Relaxed point defects in Ti7Sn3O20 (Cmmm)

Each is one defect in a periodic cell, named by the atoms that it adds and removes. Nearby atoms may have rearranged, and its site needn't be the most stable one. Unless it was free, the lattice is the bulk crystal's, which may come from another functional.

One interstitial Sn atom (O80Sn13Ti28, charge +2), loosely relaxed in r2SCAN:
121
Lattice="6.5727 -6.5723 0 -6.5727 -6.5723 0 0 0 -15.1533" pbc="T T T"
Ti 6.501 -6.54 -15.152
O 0 -11.83 -13.711
Ti -0.021 -9.856 -13.71
O -3.308 -8.544 -13.703
O 3.265 -8.54 -13.734
O -0.032 -7.88 -13.711
Ti -3.302 -6.565 -13.73
Ti 3.269 -6.565 -13.688
O -0.039 -5.238 -13.746
O -3.304 -4.597 -13.703
O 3.272 -4.6 -13.734
Ti -0.023 -3.285 -13.684
O 0.006 -1.33 -13.748
O -1.259 -9.888 -12.155
O 1.226 -9.822 -12.151
O -4.551 -6.579 -12.17
O -2.053 -6.568 -12.174
O 2.029 -6.557 -12.208
O 4.51 -6.587 -12.207
Sn 0.007 -6.512 -12.174
Sn -0.035 -0.056 -12.178
Sn 3.282 -9.831 -12.143
O 1.214 -3.325 -12.136
Sn 3.26 -3.313 -12.144
O -1.248 -3.243 -12.141
Ti -3.3 -6.582 -10.767
O 0.054 -11.809 -10.65
Ti -0.015 -9.85 -10.703
Ti 3.272 -6.578 -10.673
O -3.296 -8.512 -10.59
O -0.103 -7.901 -10.641
O -0.134 -5.241 -10.563
O -3.305 -4.641 -10.595
Ti -0.013 -3.27 -10.634
O 0.078 -1.321 -10.567
O 3.257 -8.568 -10.535
O 3.287 -4.579 -10.538
O 1.809 -6.574 -9.465
O 4.722 -6.568 -9.439
O 1.275 -9.909 -9.175
O -1.311 -9.82 -9.165
Ti -0.196 -6.678 -9.234
O -4.593 -6.577 -9.174
O -2.024 -6.573 -9.163
Ti -6.421 -6.431 -9.233
Ti -3.249 -9.779 -9.128
Ti -3.35 -3.398 -9.133
O -1.351 -3.258 -9.121
O 1.311 -3.294 -9.146
O -0.052 -11.938 -7.578
Sn -0.013 -9.843 -7.577
O 3.159 -8.808 -7.578
O -3.292 -8.558 -7.576
O 0.042 -7.762 -7.576
Sn 4.405 -7.277 -7.574
Sn -3.317 -6.586 -7.578
Sn 2.157 -5.968 -7.578
O 0.184 -5.356 -7.576
O -3.32 -4.608 -7.577
O 3.31 -4.364 -7.577
Sn 0 -3.29 -7.576
O -0.187 -1.216 -7.579
O 1.275 -9.91 -5.979
Ti -3.25 -9.78 -6.025
O -1.311 -9.82 -5.989
O -4.594 -6.576 -5.981
O -2.025 -6.572 -5.991
Ti -3.35 -3.395 -6.02
O -1.351 -3.26 -6.033
O 1.311 -3.294 -6.007
Ti -0.198 -6.674 -5.919
Ti -6.425 -6.432 -5.923
O 1.81 -6.572 -5.69
O 4.72 -6.567 -5.716
O 3.257 -8.569 -4.619
O -3.297 -8.511 -4.565
O -0.134 -5.241 -4.59
O -3.306 -4.641 -4.559
O 3.287 -4.579 -4.614
O 0.078 -1.321 -4.587
O 0.054 -11.809 -4.505
Ti -0.016 -9.85 -4.452
O -0.103 -7.901 -4.514
Ti 3.273 -6.577 -4.484
Ti -0.014 -3.268 -4.52
Ti -3.3 -6.582 -4.385
O -1.259 -9.887 -2.999
O 1.226 -9.822 -3.003
Sn 3.282 -9.83 -3.011
O -4.551 -6.579 -2.983
O -2.052 -6.568 -2.98
Sn 0.007 -6.513 -2.979
O 1.214 -3.323 -3.019
Sn 3.261 -3.312 -3.01
O -1.248 -3.243 -3.013
Sn -0.036 -0.055 -2.977
O 2.03 -6.557 -2.949
O 4.511 -6.587 -2.945
O -3.308 -8.544 -1.451
Ti 3.271 -6.565 -1.47
O -3.304 -4.596 -1.451
Ti -0.022 -3.284 -1.47
O 0 -11.83 -1.443
Ti -0.019 -9.858 -1.445
O 3.263 -8.54 -1.42
O -0.032 -7.881 -1.444
Ti -3.303 -6.565 -1.423
O -0.038 -5.237 -1.409
O 3.271 -4.599 -1.42
O 0.006 -1.329 -1.406
O -1.292 -9.852 -0.001
O 1.26 -9.859 0
O -4.579 -6.56 -0.001
O -2.025 -6.58 0
Ti 0.036 -6.599 -0.003
O 1.974 -6.577 0.001
O 4.566 -6.563 -0.001
Ti -3.28 -3.286 0
O -1.3 -3.284 -0.001
O 1.265 -3.285 0
Ti 3.228 -3.268 0

O in place of one Ti atom (O81Sn12Ti27, charge -2), loosely relaxed in r2SCAN:
120
Lattice="6.5727 -6.5723 0 -6.5727 -6.5723 0 0 0 -15.1533" pbc="T T T"
Ti -0.025 -6.733 -15.099
O 2 -6.596 -15.145
O -4.598 -6.528 -15.122
O -3.251 -8.549 -13.694
O 3.288 -8.535 -13.699
O -0.039 -7.799 -13.699
Ti -3.299 -6.554 -13.681
Ti 3.273 -6.585 -13.689
O -0.006 -5.213 -13.701
O -3.282 -4.596 -13.698
O 3.261 -4.607 -13.74
Ti -0.052 -3.335 -13.741
O -0.002 -1.228 -13.699
O -0.145 -11.798 -13.578
O -0.584 -10.399 -13.4
Sn 3.276 -3.324 -12.151
O -1.201 -10.196 -12.122
O -4.531 -6.577 -12.123
Sn -0.002 -6.554 -12.125
O 2.049 -6.559 -12.126
O 4.515 -6.591 -12.122
O -2.058 -6.533 -12.139
Sn -3.217 -3.283 -12.111
O -1.205 -3.252 -12.133
O 1.251 -3.261 -12.137
Sn -0.005 -0.03 -12.052
O 1.388 -9.834 -11.897
Ti 0.212 -9.842 -10.632
O -3.197 -8.563 -10.595
O -0.051 -7.89 -10.555
Ti -3.27 -6.57 -10.636
Ti 3.294 -6.58 -10.636
Ti 0.096 -3.293 -10.633
O 0.037 -11.855 -10.487
O 3.362 -8.526 -10.508
O 0.004 -5.249 -10.546
O -3.214 -4.619 -10.515
O 3.294 -4.609 -10.545
O -0.006 -1.338 -10.503
O -4.587 -6.6 -9.156
O 1.959 -6.591 -9.157
O 1.343 -3.277 -9.165
Ti -0.002 -13.128 -9.059
Ti -3.174 -9.857 -9.092
O -1.3 -9.869 -9.107
O 1.359 -9.851 -9.102
O -1.965 -6.588 -9.139
Ti -0.004 -6.584 -9.086
O 4.606 -6.548 -9.134
Ti -3.187 -3.288 -9.079
O -1.283 -3.297 -9.128
O 0.021 -11.909 -7.56
Sn 0.022 -9.856 -7.55
O -3.289 -8.621 -7.578
O 3.313 -8.617 -7.567
O 0.001 -7.801 -7.573
Sn -3.292 -6.572 -7.569
Sn 3.271 -6.571 -7.575
O 0.009 -5.335 -7.579
O -3.269 -4.525 -7.564
O 3.272 -4.522 -7.578
Sn 0.045 -3.285 -7.569
O 0.009 -1.238 -7.553
Ti -3.273 -9.856 -6.067
Ti 3.286 -9.855 -6.062
Ti -0.009 -6.565 -6.063
Ti 6.565 -6.575 -6.055
O -1.323 -9.851 -6.005
O 1.333 -9.844 -5.99
O -4.605 -6.565 -5.991
O -1.97 -6.568 -5.999
O 1.963 -6.571 -5.998
O 4.599 -6.56 -6.003
O -1.303 -3.279 -6.005
O 1.324 -3.278 -5.983
O -0.009 -11.813 -4.622
O -3.299 -8.526 -4.613
O 3.304 -8.529 -4.609
O -0.01 -7.875 -4.609
O -0.013 -5.243 -4.608
O -3.266 -4.598 -4.605
O 3.271 -4.602 -4.612
O -0.012 -1.301 -4.594
Ti -0.006 -9.841 -4.472
Ti -3.297 -6.565 -4.509
Ti 3.284 -6.566 -4.515
Ti -0.016 -3.271 -4.509
O -1.264 -9.853 -3.07
Sn -0.014 -13.107 -3.04
O 1.238 -9.854 -3.049
Sn 3.279 -9.846 -3.027
O -2.063 -6.583 -3.01
O 2.035 -6.589 -3.04
O -4.545 -6.521 -3.036
Sn -0.015 -6.548 -3.035
O 4.516 -6.537 -3.02
O -1.247 -3.269 -3.024
O 1.219 -3.272 -3.03
Sn 3.269 -3.275 -3.035
O -3.441 -8.496 -1.492
O 3.317 -8.519 -1.465
O 0.01 -7.859 -1.478
Ti -3.307 -6.562 -1.47
Ti 3.248 -6.557 -1.479
O -0.014 -5.243 -1.457
O -3.251 -4.604 -1.462
O 3.157 -4.618 -1.484
Ti -0.01 -3.377 -1.46
O -0.011 -11.825 -1.439
Ti -0.019 -9.869 -1.409
O -0.023 -1.276 -1.444
O -1.494 -9.788 -0.374
O 1.347 -9.845 -0.17
Ti -3.261 -9.833 -0.025
Ti 3.124 -9.848 -0.003
O -2.041 -6.588 -0.012
O 4.543 -6.55 -0.013
O -1.276 -3.259 -0.005
O 1.243 -3.246 -0.006
Ti -0.044 -0.064 -0.047

O in place of one Ti atom (O81Sn12Ti27, charge -4), loosely relaxed in r2SCAN:
120
Lattice="6.5727 -6.5723 0 -6.5727 -6.5723 0 0 0 -15.1533" pbc="T T T"
O 1.27 -9.853 -15.145
O -1.312 -9.841 -15.146
O -2.012 -6.564 -15.146
Ti -0.022 -6.6 -15.128
O -4.492 -6.542 -15.14
O 4.436 -6.48 -15.096
O -1.373 -3.511 -15.053
Ti -3.264 -3.399 -15.131
Ti 3.254 -3.36 -15.145
Ti -0.004 -9.949 -13.69
O -3.317 -8.552 -13.695
O 3.291 -8.551 -13.693
O -0.022 -7.87 -13.692
Ti -3.346 -6.61 -13.73
Ti 3.284 -6.611 -13.706
O 0.031 -5.287 -13.676
O 3.267 -4.573 -13.674
Ti -0.014 -3.247 -13.696
O -3.378 -4.603 -13.643
O -0.009 -11.699 -13.539
O -0.023 -1.495 -13.501
Sn 6.555 -6.583 -12.198
Sn -3.296 -9.838 -12.099
O -1.265 -9.786 -12.081
O 1.24 -9.769 -12.083
Sn 3.272 -9.839 -12.096
O -4.533 -6.594 -12.11
O -2.052 -6.564 -12.106
Sn -0.014 -6.569 -12.111
O 2.027 -6.575 -12.081
O 4.501 -6.565 -12.117
O -1.271 -3.382 -12.075
O 1.248 -3.363 -12.072
Ti -0.013 -9.848 -10.654
Ti -3.289 -6.553 -10.666
Ti -0.01 -3.284 -10.666
O -0.007 -11.824 -10.563
Ti 3.272 -6.551 -10.646
O -3.299 -8.529 -10.519
O 3.303 -8.528 -10.522
O -0.01 -7.875 -10.511
O -0.004 -5.26 -10.506
O -3.313 -4.6 -10.526
O 3.302 -4.596 -10.526
O -0.016 -1.318 -10.549
O -4.614 -6.56 -9.151
Ti -0.004 -13.125 -9.134
Ti -3.292 -9.843 -9.079
O -1.319 -9.843 -9.135
O 1.321 -9.843 -9.145
Ti 3.288 -9.84 -9.078
O -1.978 -6.56 -9.134
Ti -0.008 -6.564 -9.085
O 1.977 -6.56 -9.129
O 4.607 -6.557 -9.141
O -1.325 -3.286 -9.137
O 1.324 -3.284 -9.142
O -0.001 -11.892 -7.592
Sn 0.013 -9.845 -7.574
O -3.299 -8.609 -7.574
O 3.289 -8.607 -7.577
O 0.009 -7.794 -7.564
Sn -3.307 -6.557 -7.578
Sn 3.302 -6.557 -7.564
O 0.006 -5.318 -7.566
O -3.294 -4.505 -7.567
O 3.295 -4.507 -7.561
Sn 0.006 -3.267 -7.581
O 0.008 -1.221 -7.585
Ti -3.245 -9.839 -6.061
Ti -6.561 -6.569 -6.086
Ti 0.009 -6.544 -6.06
Ti -3.267 -3.276 -6.06
O -1.32 -9.802 -6.015
O 1.328 -9.819 -6.006
O -1.969 -6.555 -6.02
O 4.615 -6.567 -5.999
O -4.603 -6.541 -6.005
O 1.981 -6.545 -5.99
O -1.317 -3.26 -6.017
O 1.321 -3.278 -6.005
O -0.009 -11.762 -4.661
O -3.306 -8.514 -4.611
O 3.298 -8.515 -4.612
O 0.012 -7.847 -4.613
O -0.027 -5.239 -4.622
O -3.261 -4.565 -4.611
O 3.337 -4.595 -4.617
O 0.027 -1.279 -4.617
Ti 0.038 -9.795 -4.483
Ti 3.281 -6.56 -4.475
Ti -3.224 -6.543 -4.489
Ti 0.044 -3.257 -4.513
Sn 0.016 -13.023 -3.063
O -1.243 -9.767 -3.066
O 1.263 -9.78 -3.054
O -4.491 -6.473 -3.071
O 1.273 -3.422 -3.096
O -1.232 -3.259 -3.052
Sn -3.27 -9.844 -3.04
Sn 3.299 -9.819 -3.026
O -2.031 -6.569 -3.035
O 4.549 -6.608 -3.004
Sn 0.011 -6.538 -3.005
O 2.056 -6.548 -3.036
O 0.54 -1.366 -1.78
O -0.025 -11.687 -1.61
O -3.3 -8.544 -1.46
O -3.309 -4.587 -1.478
O 3.305 -4.586 -1.465
Ti -0.006 -3.258 -1.482
Ti -0.014 -9.922 -1.43
O 3.277 -8.555 -1.413
O -0.002 -7.854 -1.447
Ti -3.383 -6.608 -1.419
Ti 3.36 -6.614 -1.388
O -0.026 -5.243 -1.436
O -0.602 -1.583 -0.925
O 1.973 -6.576 0
O 1.293 -3.326 -0.001

O in place of one Ti atom (O81Sn12Ti27, charge -1, atomic moments summing to 0.9 μB), loosely relaxed in r2SCAN:
120
Lattice="6.5727 -6.5723 0 -6.5727 -6.5723 0 0 0 -15.1533" pbc="T T T"
O 4.577 -6.53 -15.15
Ti -0.023 -6.741 -15.103
O 2.011 -6.587 -15.147
O -4.608 -6.524 -15.129
O -3.274 -8.543 -13.698
O 3.285 -8.531 -13.703
O -0.039 -7.811 -13.705
Ti 3.272 -6.583 -13.693
Ti -3.299 -6.546 -13.69
O -0.012 -5.225 -13.694
O -3.291 -4.591 -13.697
O 3.266 -4.596 -13.717
Ti -0.07 -3.356 -13.738
O -0.01 -1.187 -13.703
O -0.148 -11.658 -13.546
O -0.515 -10.373 -13.387
O -1.184 -10.16 -12.189
Sn 3.209 -3.294 -12.151
O -4.55 -6.55 -12.134
Sn -0.005 -6.575 -12.119
O 2.052 -6.563 -12.129
O 4.525 -6.576 -12.131
O -2.068 -6.538 -12.144
Sn -3.225 -3.273 -12.116
O -1.218 -3.248 -12.139
O 1.208 -3.246 -12.141
Sn -0.013 -0.08 -12.018
O 1.364 -9.834 -11.926
Ti 0.243 -9.85 -10.591
O -3.205 -8.554 -10.601
O -0.041 -7.901 -10.551
Ti -3.276 -6.558 -10.633
Ti 3.291 -6.572 -10.633
O -0.006 -5.262 -10.552
O 3.311 -4.591 -10.576
Ti 0.071 -3.314 -10.622
O 0.027 -11.853 -10.51
O 3.355 -8.525 -10.511
O -3.225 -4.606 -10.521
O -0.015 -1.354 -10.472
O -4.593 -6.586 -9.161
O 1.962 -6.575 -9.167
O 1.339 -3.295 -9.171
Ti -3.173 -9.857 -9.086
O -1.302 -9.871 -9.114
O 1.363 -9.852 -9.095
O -1.969 -6.579 -9.15
Ti -0.009 -6.583 -9.074
O 4.602 -6.539 -9.141
Ti -3.172 -3.282 -9.065
O -1.282 -3.308 -9.121
Ti -0.006 -13.128 -9.047
O 0.019 -11.902 -7.563
O -3.29 -8.617 -7.587
O 3.312 -8.612 -7.572
O 0.004 -7.805 -7.577
Sn -3.292 -6.572 -7.572
Sn 3.273 -6.567 -7.575
O 0.01 -5.335 -7.578
O -3.272 -4.525 -7.567
O 3.275 -4.521 -7.582
Sn 0.052 -3.286 -7.561
O 0.007 -1.24 -7.559
Sn 0.005 -9.853 -7.54
Ti -3.272 -9.855 -6.07
Ti 3.282 -9.856 -6.061
Ti -0.008 -6.565 -6.063
Ti 6.565 -6.576 -6.061
O -1.328 -9.845 -5.994
O 1.331 -9.84 -5.99
O -4.604 -6.565 -5.995
O -1.968 -6.569 -6.002
O 1.965 -6.571 -5.998
O 4.601 -6.559 -6.004
O -1.303 -3.282 -6.004
O 1.329 -3.278 -5.979
O -0.006 -11.805 -4.634
O -3.297 -8.527 -4.612
O 3.301 -8.528 -4.607
O -0.009 -7.878 -4.606
O -0.008 -5.252 -4.605
O -3.272 -4.597 -4.606
O 3.272 -4.601 -4.614
O -0.009 -1.303 -4.603
Ti -0.005 -9.841 -4.463
Ti -3.294 -6.566 -4.521
Ti 3.286 -6.567 -4.523
Ti -0.016 -3.278 -4.513
Sn -0.008 -13.095 -3.067
O -1.26 -9.859 -3.046
O 1.235 -9.857 -3.032
Sn 3.278 -9.844 -3.029
O -2.061 -6.581 -3.009
Sn -0.007 -6.567 -3.031
O 2.044 -6.589 -3.028
O -4.538 -6.535 -3.034
O 4.521 -6.542 -3.02
O -1.245 -3.28 -3.024
O 1.221 -3.281 -3.027
Sn 3.273 -3.276 -3.04
O -3.401 -8.509 -1.477
O 3.316 -8.521 -1.458
O -0.008 -7.876 -1.466
Ti -3.294 -6.552 -1.479
Ti 3.264 -6.557 -1.483
O -0.012 -5.259 -1.459
O -3.257 -4.604 -1.462
O 3.176 -4.614 -1.48
Ti -0.008 -3.411 -1.47
O -0.012 -1.306 -1.488
O -0.009 -11.843 -1.442
Ti -0.015 -9.879 -1.387
O -1.464 -9.834 -0.269
O 1.334 -9.857 -0.142
Ti -0.018 -0.136 -0.117
Ti -3.277 -9.839 -0.031
Ti 3.129 -9.846 -0.003
O -2.041 -6.579 -0.008
O -1.282 -3.261 -0.008
O 1.238 -3.251 -0.002

O in place of one Ti atom (O81Sn12Ti27, charge -3, atomic moments summing to 0.9 μB), loosely relaxed in r2SCAN:
120
Lattice="6.5727 -6.5723 0 -6.5727 -6.5723 0 0 0 -15.1533" pbc="T T T"
O -2.003 -6.566 -15.15
O -1.31 -9.839 -15.147
O 1.279 -9.838 -15.148
Ti -0.021 -6.676 -15.087
O 4.417 -6.461 -15.102
O -1.352 -3.52 -15.067
Ti -3.264 -3.391 -15.128
Ti 3.317 -3.351 -15.145
Ti 0.01 -9.991 -13.68
O -3.315 -8.551 -13.701
O 3.304 -8.551 -13.696
O -0.025 -7.891 -13.674
Ti -3.36 -6.61 -13.732
Ti 3.288 -6.606 -13.701
O 0.038 -5.301 -13.683
O -3.374 -4.604 -13.654
O 3.247 -4.57 -13.682
Ti -0.019 -3.264 -13.662
O 0.002 -11.732 -13.573
O -0.045 -1.486 -13.59
Sn -0.018 -0.039 -12.227
Sn -3.294 -9.84 -12.103
O -1.259 -9.812 -12.089
O 1.24 -9.789 -12.09
Sn 3.278 -9.842 -12.102
O -4.536 -6.609 -12.125
O -2.054 -6.568 -12.109
Sn -0.014 -6.564 -12.101
O 2.028 -6.581 -12.079
O 4.503 -6.563 -12.126
O -1.258 -3.373 -12.076
O 1.239 -3.336 -12.074
Ti -0.012 -9.861 -10.653
Ti -3.282 -6.558 -10.665
O -0.003 -11.836 -10.582
Ti 3.272 -6.557 -10.642
Ti -0.006 -3.288 -10.631
O -0.02 -1.315 -10.568
O -3.298 -8.533 -10.522
O 3.305 -8.534 -10.523
O -0.011 -7.879 -10.512
O 0 -5.258 -10.505
O -3.312 -4.6 -10.532
O 3.292 -4.596 -10.53
O -4.615 -6.562 -9.156
Ti -0.003 -13.121 -9.145
Ti -3.288 -9.851 -9.076
O -1.321 -9.851 -9.142
O 1.321 -9.848 -9.146
Ti 3.283 -9.847 -9.075
O -1.977 -6.561 -9.141
Ti -0.005 -6.574 -9.08
O 1.975 -6.562 -9.132
O 4.609 -6.555 -9.143
O -1.323 -3.281 -9.132
O 1.32 -3.276 -9.135
O -0.002 -11.89 -7.595
Sn 0.006 -9.843 -7.578
O -3.3 -8.607 -7.577
O 3.293 -8.605 -7.575
O 0.006 -7.793 -7.564
Sn -3.303 -6.558 -7.581
Sn 3.299 -6.558 -7.563
O 0.004 -5.308 -7.568
O -3.286 -4.508 -7.561
O 3.286 -4.51 -7.559
Sn 0.001 -3.265 -7.565
O 0.006 -1.221 -7.586
Ti -3.253 -9.835 -6.067
Ti 3.29 -9.844 -6.062
Ti -6.563 -6.567 -6.108
Ti 0.009 -6.523 -6.074
O -1.323 -9.795 -6.017
O 1.332 -9.81 -6.01
O 4.617 -6.568 -5.995
O -4.605 -6.539 -6.006
O -1.971 -6.549 -6.014
O 1.979 -6.543 -5.986
O 1.313 -3.261 -5.982
O -1.311 -3.245 -5.99
O -0.005 -11.736 -4.694
O -3.309 -8.514 -4.611
O 3.302 -8.511 -4.605
O 0.009 -7.846 -4.627
O -0.029 -5.235 -4.609
O -3.262 -4.56 -4.601
O 3.327 -4.589 -4.616
O 0.028 -1.257 -4.573
Ti 0.023 -9.784 -4.493
Ti 3.288 -6.557 -4.478
Ti -3.241 -6.535 -4.498
Ti 0.024 -3.244 -4.502
Sn 0.017 -12.945 -3.091
O -1.241 -9.778 -3.063
O 1.261 -9.775 -3.051
O -4.504 -6.486 -3.06
O 1.255 -3.412 -3.055
Sn -3.276 -9.839 -3.042
Sn 3.304 -9.811 -3.021
O -2.031 -6.562 -3.042
Sn 0.01 -6.565 -3.019
O 2.053 -6.556 -3.034
O 4.555 -6.585 -2.996
O -1.22 -3.231 -2.987
O 0.463 -1.367 -1.74
O -0.012 -11.697 -1.575
O -3.316 -8.538 -1.463
O -3.311 -4.58 -1.473
O 3.291 -4.576 -1.462
Ti 0.008 -9.928 -1.44
O 3.325 -8.54 -1.408
O -0.011 -7.859 -1.449
Ti -3.338 -6.597 -1.428
Ti 3.324 -6.591 -1.389
O -0.009 -5.267 -1.449
Ti 0.017 -3.415 -1.429
O -0.574 -1.472 -0.934
O -4.481 -6.562 -0.011
O 1.96 -6.589 -0.001
O 1.271 -3.307 -0.02

O in place of one Sn atom (O81Sn11Ti28, charge -2), loosely relaxed in r2SCAN:
120
Lattice="6.5727 -6.5723 0 -6.5727 -6.5723 0 0 0 -15.1533" pbc="T T T"
O -2.069 -6.566 -15.142
Ti 6.535 -6.604 -15.017
O -0.088 -11.689 -13.979
Ti -3.279 -6.525 -13.757
O -0.007 -1.379 -13.799
Ti -0.022 -9.912 -13.674
O -3.358 -8.536 -13.688
O 3.296 -8.547 -13.709
O -0.045 -7.875 -13.726
O -0.034 -5.262 -13.736
O -3.335 -4.595 -13.707
O 3.297 -4.587 -13.728
Ti -0.008 -3.2 -13.692
Ti 3.36 -6.531 -13.595
O 1.237 -9.826 -12.168
Sn -0.021 -6.556 -12.159
O 2.03 -6.582 -12.16
O 4.492 -6.561 -12.162
O -1.244 -9.877 -12.131
Sn 3.276 -9.865 -12.12
O -2.116 -6.606 -12.146
O -1.254 -3.316 -12.143
O 1.232 -3.326 -12.139
Sn 3.279 -3.293 -12.123
O -4.604 -6.452 -11.953
O 0.592 -12.539 -11.852
Ti 3.404 -6.592 -10.71
Ti -0.02 -3.297 -10.677
O 0.292 -11.881 -10.609
Ti 0.013 -9.759 -10.644
O -0.018 -7.884 -10.576
Ti -3.214 -6.596 -10.559
O -0.029 -5.292 -10.557
O 3.278 -4.623 -10.565
O -3.273 -8.568 -10.536
O 3.307 -8.544 -10.548
O -3.267 -4.601 -10.535
O -0.011 -1.48 -10.354
O -1.283 -9.963 -9.21
O 1.321 -9.848 -9.167
O 4.626 -6.547 -9.174
Ti 0.035 -0.156 -9.18
O -4.575 -6.631 -9.124
O -1.965 -6.566 -9.122
O 1.968 -6.583 -9.139
Ti 0.089 -6.532 -9.063
O -1.33 -3.381 -9.121
O 1.336 -3.39 -9.128
Ti -3.261 -3.321 -9.088
Ti 3.24 -3.342 -9.097
O 0.02 -11.93 -7.567
Sn -0.003 -9.888 -7.592
O -3.261 -8.651 -7.589
O 3.31 -8.632 -7.578
O -0.022 -7.83 -7.591
Sn 3.316 -6.587 -7.592
O 0.008 -5.353 -7.561
O -3.322 -4.538 -7.565
O 3.31 -4.542 -7.565
Sn -0.003 -3.299 -7.568
O 0.003 -1.264 -7.562
Sn -3.283 -6.597 -7.549
Ti -0.014 -13.112 -6.103
Ti 3.277 -9.858 -6.072
Ti 3.287 -3.293 -6.07
O -1.316 -9.868 -6.004
O 1.313 -9.852 -6.004
O -4.605 -6.597 -5.983
O -1.972 -6.586 -5.983
Ti 0.018 -6.606 -6.046
O 1.975 -6.597 -6.017
O 4.605 -6.583 -5.998
O -1.325 -3.309 -5.994
O 1.323 -3.299 -6
O -0.003 -11.835 -4.603
O -3.291 -8.548 -4.608
O 3.28 -8.546 -4.61
O -0.007 -7.896 -4.604
O -0.001 -5.272 -4.62
O -3.304 -4.617 -4.61
O 3.282 -4.619 -4.611
O -0.009 -1.338 -4.594
Ti -0.009 -9.874 -4.509
Ti -3.293 -6.576 -4.522
Ti 3.271 -6.577 -4.501
Ti -0.01 -3.266 -4.506
O -1.258 -9.85 -3.041
Sn 3.274 -9.869 -3.045
O 1.229 -9.845 -3.03
O -4.541 -6.574 -3.022
O -2.07 -6.57 -3.009
Sn -0.02 -6.563 -3.028
O 2.033 -6.572 -3.026
O 4.501 -6.576 -3.022
Sn 6.548 -6.588 -3.019
O -1.255 -3.306 -3.029
O 1.229 -3.311 -3.021
Sn 3.27 -3.294 -3.041
O -0.021 -11.81 -1.495
Ti -0.021 -9.906 -1.467
O 3.282 -8.551 -1.468
O -3.331 -8.537 -1.467
O -0.031 -7.872 -1.463
Ti -3.336 -6.531 -1.499
O -3.318 -4.6 -1.454
O 3.28 -4.596 -1.45
Ti -0.017 -3.273 -1.453
O -0.018 -1.327 -1.463
Ti 3.28 -6.535 -1.446
O -0.034 -5.259 -1.45
O -1.335 -9.768 -0.052
Ti -3.285 -9.79 -0.007
O 1.281 -9.792 -0.042
Ti 3.25 -9.781 -0.008
O -4.591 -6.569 -0.002
Ti 0.08 -6.589 -0.002
O 1.984 -6.577 -0.027
O 4.537 -6.596 -0.03
O -1.315 -3.306 -0.025
O 1.275 -3.315 -0.027

O in place of one Sn atom (O81Sn11Ti28, charge -4), loosely relaxed in r2SCAN:
120
Lattice="6.5727 -6.5723 0 -6.5727 -6.5723 0 0 0 -15.1533" pbc="T T T"
Ti -0.041 -6.602 -15.147
Ti 6.514 -6.612 -14.97
O 0.029 -11.751 -13.854
O 0.781 -1.422 -13.868
O -3.284 -8.533 -13.725
O 3.302 -8.528 -13.696
O -0.003 -7.873 -13.729
O -0.008 -5.238 -13.73
O -3.292 -4.572 -13.722
O 3.288 -4.57 -13.71
Ti -0.03 -3.255 -13.673
Ti -0.02 -9.938 -13.64
Ti -3.423 -6.562 -13.597
Ti 3.338 -6.555 -13.573
O -0.584 -1.286 -13.406
O -2.05 -6.561 -12.152
Sn 3.288 -9.855 -12.117
Sn -3.295 -9.834 -12.123
O -1.249 -9.846 -12.146
O 1.243 -9.842 -12.147
Sn -0.026 -6.555 -12.13
O 2.001 -6.565 -12.143
O -4.48 -6.495 -12.12
O 4.424 -6.477 -12.12
O -1.252 -3.416 -12.11
O 1.237 -3.329 -12.122
Ti -3.368 -6.552 -10.666
Ti 3.343 -6.549 -10.651
Ti 0.011 -9.942 -10.627
O -3.312 -8.524 -10.554
O 3.313 -8.529 -10.556
Ti 0.004 -3.243 -10.641
O -0.015 -7.879 -10.547
O 0.003 -5.265 -10.526
O -3.317 -4.583 -10.531
O 3.288 -4.574 -10.542
O -0.003 -11.733 -10.426
O -0.017 -1.418 -10.427
Ti -0.004 -0.018 -9.279
Ti -3.287 -9.85 -9.088
O -1.34 -9.802 -9.132
O 1.329 -9.792 -9.13
Ti 3.295 -9.846 -9.084
O -4.597 -6.57 -9.138
O -1.967 -6.561 -9.137
Ti -0.008 -6.588 -9.131
O 1.957 -6.568 -9.131
O 4.582 -6.559 -9.139
O -1.345 -3.33 -9.12
O 1.334 -3.325 -9.125
O -0.004 -11.89 -7.554
Sn -0.006 -9.854 -7.572
O -3.301 -8.613 -7.558
O 3.297 -8.613 -7.555
O -0.006 -7.808 -7.55
Sn -3.271 -6.56 -7.576
Sn 3.265 -6.562 -7.571
O -3.31 -4.509 -7.559
O 3.3 -4.51 -7.562
Sn 0 -3.274 -7.576
O -0.008 -1.234 -7.563
O -0.003 -5.324 -7.548
Ti 0.016 -13.123 -6.139
Ti -3.276 -9.847 -6.07
Ti 3.289 -9.848 -6.067
Ti 0.017 -6.547 -6.078
O -1.324 -9.848 -5.985
O 1.316 -9.85 -5.985
O -4.6 -6.558 -5.999
O -1.976 -6.558 -5.984
O 1.968 -6.557 -5.985
O 4.591 -6.56 -5.99
O -1.323 -3.278 -5.989
O 1.319 -3.281 -5.99
O -0.003 -11.818 -4.585
O -3.293 -8.525 -4.606
O 3.281 -8.523 -4.604
O 0.006 -7.897 -4.6
O 0.001 -5.24 -4.604
O -3.288 -4.587 -4.596
O 3.291 -4.586 -4.594
O 0.007 -1.313 -4.587
Ti 0.018 -9.864 -4.501
Ti -3.288 -6.554 -4.491
Ti 3.34 -6.548 -4.483
Ti 0.007 -3.248 -4.514
O 1.244 -9.861 -3.007
Sn -3.283 -9.827 -3.038
O -1.24 -9.84 -3.009
Sn 3.291 -9.829 -3.033
Sn -6.562 -6.569 -2.997
O -2.042 -6.565 -3.034
Sn 0.005 -6.57 -3.043
O 2.049 -6.552 -3.011
O 4.53 -6.57 -3.021
O -4.517 -6.547 -3.016
O -1.239 -3.267 -3.029
O 1.248 -3.28 -3.019
O 0.001 -7.881 -1.46
O -0.036 -5.254 -1.475
O -3.244 -4.554 -1.453
O 3.324 -4.575 -1.471
Ti 0.007 -3.286 -1.471
O -0.023 -11.831 -1.423
Ti -0.032 -9.91 -1.449
O -3.297 -8.528 -1.449
O 3.301 -8.524 -1.449
Ti -3.257 -6.556 -1.415
Ti 3.224 -6.559 -1.406
O 0.006 -1.315 -1.423
O -4.525 -6.463 -0.064
O 1.316 -3.409 -0.079
O -1.289 -9.822 -0.018
O 1.306 -9.812 -0.025
Ti 3.231 -9.848 -0.004
O -1.992 -6.562 -0.02
O 1.982 -6.545 -0.029
O 4.53 -6.533 -0.013
O -1.254 -3.26 0
Ti 3.267 -3.303 -0.012
